Relaxed structures from a DFT study of these cases:
- HfCl4 adsorbed on a full inhibitor layer of diethyl sulfide (bound by Et2S → C2H5S* + C2H5*; 2.7 per nm²) on bare W(110)
- the reaction [C2H5S]* + HfCl4 → Cl* + [C2H5S]HfCl3* at a full inhibitor layer of diethyl sulfide (bound by Et2S → C2H5S* + C2H5*; 2.7 per nm²) on bare W(110)
- the reaction HfCl4 → HfCl3* + Cl* at a full inhibitor layer of diethyl sulfide (bound by Et2S → C2H5S* + C2H5*; 2.7 per nm²) on bare W(110)
- HfCl4 adsorbed on a full inhibitor layer of diethyl sulfide (bound by Et2S → C2H5S* + C2H5*; 2.7 per nm²), less one molecule per cell, on bare W(110)
- the reaction HfCl4 → HfCl3* + Cl* at a full inhibitor layer of diethyl sulfide (bound by Et2S → C2H5S* + C2H5*; 2.7 per nm²), less one molecule per cell, on bare W(110)

They can include metastable forms and reference structures, such as a clean host or a free molecule. Learned potentials proposed many of the starting structures, and made any amorphous part.

A slab (C12H30S3W84), relaxed in r2SCAN+rVV10 with the first 42 atoms held:
129
Lattice="12.9382 0 0 -5.9863 11.47 0 0 0 25" pbc="T T F"
W 3.862 0.273 6
W 11.586 0.819 6
W 6.373 1.365 6
W 1.159 1.912 6
W 8.883 2.458 6
W 3.669 3.004 6
W -1.545 3.55 6
W 6.179 4.096 6
W 0.965 4.643 6
W 8.69 5.189 6
W 3.476 5.735 6
W -1.738 6.281 6
W 5.986 6.827 6
W 0.772 7.374 6
W 8.497 7.92 6
W 3.283 8.466 6
W -1.931 9.012 6
W 5.793 9.558 6
W 0.579 10.104 6
W -4.635 10.651 6
W 3.09 11.197 6
W 0 0 8.235
W 7.724 0.546 8.235
W 2.51 1.092 8.235
W 10.235 1.639 8.235
W 5.021 2.185 8.235
W -0.193 2.731 8.235
W 7.531 3.277 8.235
W 2.317 3.823 8.235
W 10.042 4.37 8.235
W 4.828 4.916 8.235
W -0.386 5.462 8.235
W 7.338 6.008 8.235
W 2.124 6.554 8.235
W -3.09 7.101 8.235
W 4.635 7.647 8.235
W -0.579 8.193 8.235
W 7.145 8.739 8.235
W 1.931 9.285 8.235
W -3.283 9.832 8.235
W 4.441 10.378 8.235
W -0.772 10.924 8.235
W 3.868 0.285 10.475
W 11.585 0.815 10.466
W 6.371 1.365 10.478
W 1.151 1.901 10.482
W 8.868 2.471 10.456
W 3.649 2.998 10.452
W -1.541 3.545 10.488
W 6.17 4.1 10.469
W 0.975 4.636 10.462
W 8.693 5.191 10.483
W 3.475 5.744 10.464
W -1.737 6.284 10.478
W 5.986 6.836 10.472
W 0.772 7.366 10.484
W 8.481 7.921 10.458
W 3.275 8.467 10.485
W -1.931 9.01 10.464
W 5.796 9.557 10.486
W 0.59 10.1 10.477
W -4.615 10.644 10.453
W 3.094 11.193 10.475
W 0.005 0.002 12.618
W 7.674 0.555 12.635
W 10.248 1.668 12.644
W 5.013 2.234 12.65
W 2.299 3.826 12.605
W 4.773 4.903 12.601
W 7.282 5.997 12.648
W -0.53 8.214 12.637
W -3.274 9.787 12.605
W 2.52 1.069 12.738
W -0.165 2.744 12.651
W 7.532 3.345 12.684
W 10.001 4.309 12.702
W -0.388 5.401 12.673
W 2.124 6.565 12.685
W -3.035 7.115 12.662
W 4.649 7.637 12.671
W 7.154 8.727 12.689
W 1.932 9.3 12.73
W 4.418 10.334 12.665
W -0.798 10.925 12.652
S 11.346 0.371 14.366
S 6.638 1.899 14.432
S -2.06 5.765 14.415
C 6.382 7.435 14.384
C 1.139 8.009 14.415
C -2.522 11.053 14.375
H 2.518 1.66 14.675
H 6.799 6.42 14.676
H 1.534 6.986 14.701
H 5.285 7.323 14.662
H 0.05 7.935 14.692
H 7.421 9.402 14.695
H 2.322 9.91 14.712
H -2.965 10.076 14.727
H -1.428 10.94 14.665
C 2.873 0.711 15.219
C 7.002 8.511 15.266
C 1.796 9.075 15.286
H 2.002 0.372 15.781
H 8.84 3.261 15.849
H 7.852 8.13 15.834
H 3.623 1.14 15.888
H 2.594 8.655 15.899
H 6.252 8.962 15.919
H 1.061 9.608 15.893
H -0.002 2.192 16.033
C 11.549 0.548 16.21
C 6.858 2.505 16.184
H 11.246 2.672 16.153
H 6.358 3.475 16.195
C -2.351 5.731 16.248
H 9.505 5.622 16.349
H 8.793 1.604 16.44
H -2.262 7.879 16.412
C -0.952 1.96 16.524
C 8.324 2.585 16.535
H 6.304 11.269 16.494
H -1.857 4.834 16.624
H 10.586 0.289 16.653
H 6.309 1.803 16.818
H -0.74 7.062 16.794
C -1.826 6.997 16.889
H -0.831 2.101 17.602
H 8.459 2.937 17.562
H -2.075 7.019 17.953

A slab (C12Cl4H30HfS3W84), relaxed in r2SCAN+rVV10 with the first 42 atoms held:
134
Lattice="12.9382 0 0 -5.9863 11.47 0 0 0 27.5" pbc="T T F"
W 3.862 0.273 6
W 11.586 0.819 6
W 6.373 1.365 6
W 1.159 1.912 6
W 8.883 2.458 6
W 3.669 3.004 6
W -1.545 3.55 6
W 6.179 4.096 6
W 0.965 4.643 6
W 8.69 5.189 6
W 3.476 5.735 6
W -1.738 6.281 6
W 5.986 6.827 6
W 0.772 7.374 6
W 8.497 7.92 6
W 3.283 8.466 6
W -1.931 9.012 6
W 5.793 9.558 6
W 0.579 10.104 6
W -4.635 10.651 6
W 3.09 11.197 6
W 0 0 8.235
W 7.724 0.546 8.235
W 2.51 1.092 8.235
W 10.235 1.639 8.235
W 5.021 2.185 8.235
W -0.193 2.731 8.235
W 7.531 3.277 8.235
W 2.317 3.823 8.235
W 10.042 4.37 8.235
W 4.828 4.916 8.235
W -0.386 5.462 8.235
W 7.338 6.008 8.235
W 2.124 6.554 8.235
W -3.09 7.101 8.235
W 4.635 7.647 8.235
W -0.579 8.193 8.235
W 7.145 8.739 8.235
W 1.931 9.285 8.235
W -3.283 9.832 8.235
W 4.441 10.378 8.235
W -0.772 10.924 8.235
W 3.663 3.021 10.446
W 3.106 11.184 10.441
W 3.872 0.273 10.463
W 11.589 0.821 10.502
W 6.367 1.354 10.462
W 1.15 1.901 10.471
W 8.879 2.468 10.47
W -1.555 3.553 10.471
W 6.181 4.097 10.478
W 0.979 4.65 10.453
W 8.692 5.189 10.475
W 3.479 5.738 10.486
W -1.743 6.285 10.468
W 5.984 6.823 10.492
W 0.768 7.374 10.469
W 8.487 7.931 10.469
W 3.275 8.446 10.477
W -1.942 9.026 10.472
W 5.809 9.551 10.487
W 0.585 10.1 10.457
W -4.641 10.657 10.476
W 7.682 0.522 12.566
W 2.507 1.156 12.594
W 4.962 2.155 12.613
W -0.177 2.776 12.629
W 2.308 3.891 12.639
W 7.321 5.984 12.632
W -0.528 8.202 12.585
W 4.403 10.3 12.599
W 10.252 1.651 12.687
W 7.54 3.303 12.663
W 9.999 4.29 12.701
W 4.82 4.864 12.724
W -0.392 5.404 12.654
W -3.019 7.097 12.654
W 4.648 7.608 12.715
W 7.19 8.735 12.69
W 1.913 9.32 12.69
W -3.225 9.802 12.655
W 6.919 11.45 12.733
W 2.114 6.577 12.767
W -0.861 10.925 12.759
S 6.629 1.692 14.361
S -2.035 5.732 14.416
C 6.491 7.452 14.371
C 0.989 8.175 14.366
S 11.034 0.161 14.452
Cl 0.963 1.474 14.555
H 1.476 7.146 14.649
H 2.278 9.985 14.645
H 6.899 6.444 14.671
H 5.4 7.357 14.674
H -0.073 7.976 14.664
H 7.505 9.429 14.677
H -2.958 9.814 14.652
C -1.921 10.302 14.698
H -1.378 9.459 15.142
Hf 3.146 5.542 15.198
C 7.132 8.515 15.247
C 1.577 9.285 15.214
Cl 5.299 4.539 15.306
H 3.643 0.89 15.375
H 0.789 9.933 15.598
H 9.081 2.388 15.84
H 8.017 8.136 15.759
C -2.05 11.389 15.778
H 2.212 8.906 16.013
H 6.413 8.931 15.955
H 8.005 3.75 16.116
C 7.019 1.84 16.192
C 4.548 11.206 16.197
H 9.486 0.037 16.256
H 4.896 0.054 16.283
C -2.129 5.482 16.252
H 4.603 10.119 16.283
C 8.22 2.725 16.423
Cl 1.607 4.221 16.411
H -1.654 4.515 16.426
H 7.185 0.81 16.515
H 9.743 5.415 16.475
H -2.779 11.108 16.546
H 6.108 2.221 16.654
H -1.88 7.576 16.717
H -0.375 6.631 16.755
Cl 3.72 7.241 16.8
H 11.376 1.543 17.026
C -1.442 6.611 16.986
H 12.449 0.146 17.11
C 11.408 0.464 17.194
H 8.489 2.724 17.484
H -1.547 6.479 18.065
H 11.069 0.262 18.212

A slab (C12Cl4H30HfS3W84), relaxed in r2SCAN+rVV10 with the first 42 atoms held:
134
Lattice="12.9382 0 0 -5.9863 11.47 0 0 0 27.5" pbc="T T F"
W 3.862 0.273 6
W 11.586 0.819 6
W 6.373 1.365 6
W 1.159 1.912 6
W 8.883 2.458 6
W 3.669 3.004 6
W -1.545 3.55 6
W 6.179 4.096 6
W 0.965 4.643 6
W 8.69 5.189 6
W 3.476 5.735 6
W -1.738 6.281 6
W 5.986 6.827 6
W 0.772 7.374 6
W 8.497 7.92 6
W 3.283 8.466 6
W -1.931 9.012 6
W 5.793 9.558 6
W 0.579 10.104 6
W -4.635 10.651 6
W 3.09 11.197 6
W 0 0 8.235
W 7.724 0.546 8.235
W 2.51 1.092 8.235
W 10.235 1.639 8.235
W 5.021 2.185 8.235
W -0.193 2.731 8.235
W 7.531 3.277 8.235
W 2.317 3.823 8.235
W 10.042 4.37 8.235
W 4.828 4.916 8.235
W -0.386 5.462 8.235
W 7.338 6.008 8.235
W 2.124 6.554 8.235
W -3.09 7.101 8.235
W 4.635 7.647 8.235
W -0.579 8.193 8.235
W 7.145 8.739 8.235
W 1.931 9.285 8.235
W -3.283 9.832 8.235
W 4.441 10.378 8.235
W -0.772 10.924 8.235
W 3.664 3.021 10.448
W 3.102 11.185 10.44
W 3.873 0.271 10.467
W 11.589 0.822 10.502
W 6.366 1.354 10.463
W 1.149 1.902 10.474
W 8.879 2.468 10.474
W -1.554 3.551 10.471
W 6.181 4.096 10.482
W 0.981 4.649 10.452
W 8.691 5.189 10.476
W 3.479 5.739 10.488
W -1.742 6.282 10.467
W 5.981 6.818 10.489
W 0.767 7.374 10.47
W 8.487 7.934 10.463
W 3.274 8.444 10.477
W -1.942 9.025 10.47
W 5.807 9.555 10.48
W 0.584 10.101 10.458
W -4.636 10.661 10.47
W 7.675 0.523 12.569
W 2.508 1.159 12.594
W 4.96 2.153 12.624
W -0.175 2.77 12.63
W 2.315 3.89 12.645
W -0.387 5.399 12.649
W 7.322 6.001 12.638
W -3.024 7.101 12.65
W -0.529 8.196 12.586
W 7.182 8.739 12.648
W 4.402 10.302 12.589
W 10.252 1.649 12.689
W 7.545 3.311 12.662
W 10.006 4.289 12.704
W 4.829 4.868 12.724
W 4.657 7.614 12.719
W 1.907 9.321 12.692
W -3.249 9.792 12.667
W 2.119 6.579 12.766
W -0.871 10.915 12.753
W 6.927 11.418 12.759
S 11.053 0.143 14.449
S 6.652 1.721 14.364
S -2.025 5.741 14.407
C 6.542 7.536 14.403
C 0.992 8.168 14.367
Cl 0.968 1.45 14.548
H 6.892 6.472 14.609
H 1.486 7.141 14.648
H 5.418 7.418 14.629
H 2.254 10.001 14.633
H -0.068 7.964 14.668
H -3 9.846 14.665
C -1.937 10.28 14.691
H -1.419 9.415 15.121
Hf 3.186 5.559 15.192
C 1.579 9.28 15.21
Cl 5.342 4.566 15.309
H 3.594 0.843 15.416
H 6.936 9.398 15.501
C 7.092 8.322 15.612
H 0.788 9.912 15.617
H 8.167 8.153 15.698
H 9.137 2.338 15.849
C -2.009 11.36 15.782
H 2.238 8.907 15.992
H 8.095 3.733 16.098
H 4.976 0.079 16.183
C 7.057 1.851 16.191
C -2.113 5.484 16.238
H 4.708 9.984 16.186
C 4.632 11.073 16.178
Cl 1.654 4.18 16.347
H 3.582 11.354 16.293
C 8.28 2.706 16.42
H -1.671 4.498 16.399
H 7.203 0.816 16.508
H 9.758 5.454 16.471
H 6.6 7.996 16.535
H -2.636 11.036 16.619
H 6.158 2.249 16.662
H -0.318 6.582 16.717
H -1.802 7.563 16.742
Cl 3.681 7.225 16.848
C -1.379 6.583 16.975
H 6.572 11.457 17.044
H 11.454 1.361 17.118
C 11.516 0.274 17.193
H 8.538 2.711 17.483
H -1.457 6.426 18.053
H 5.236 11.45 18.204
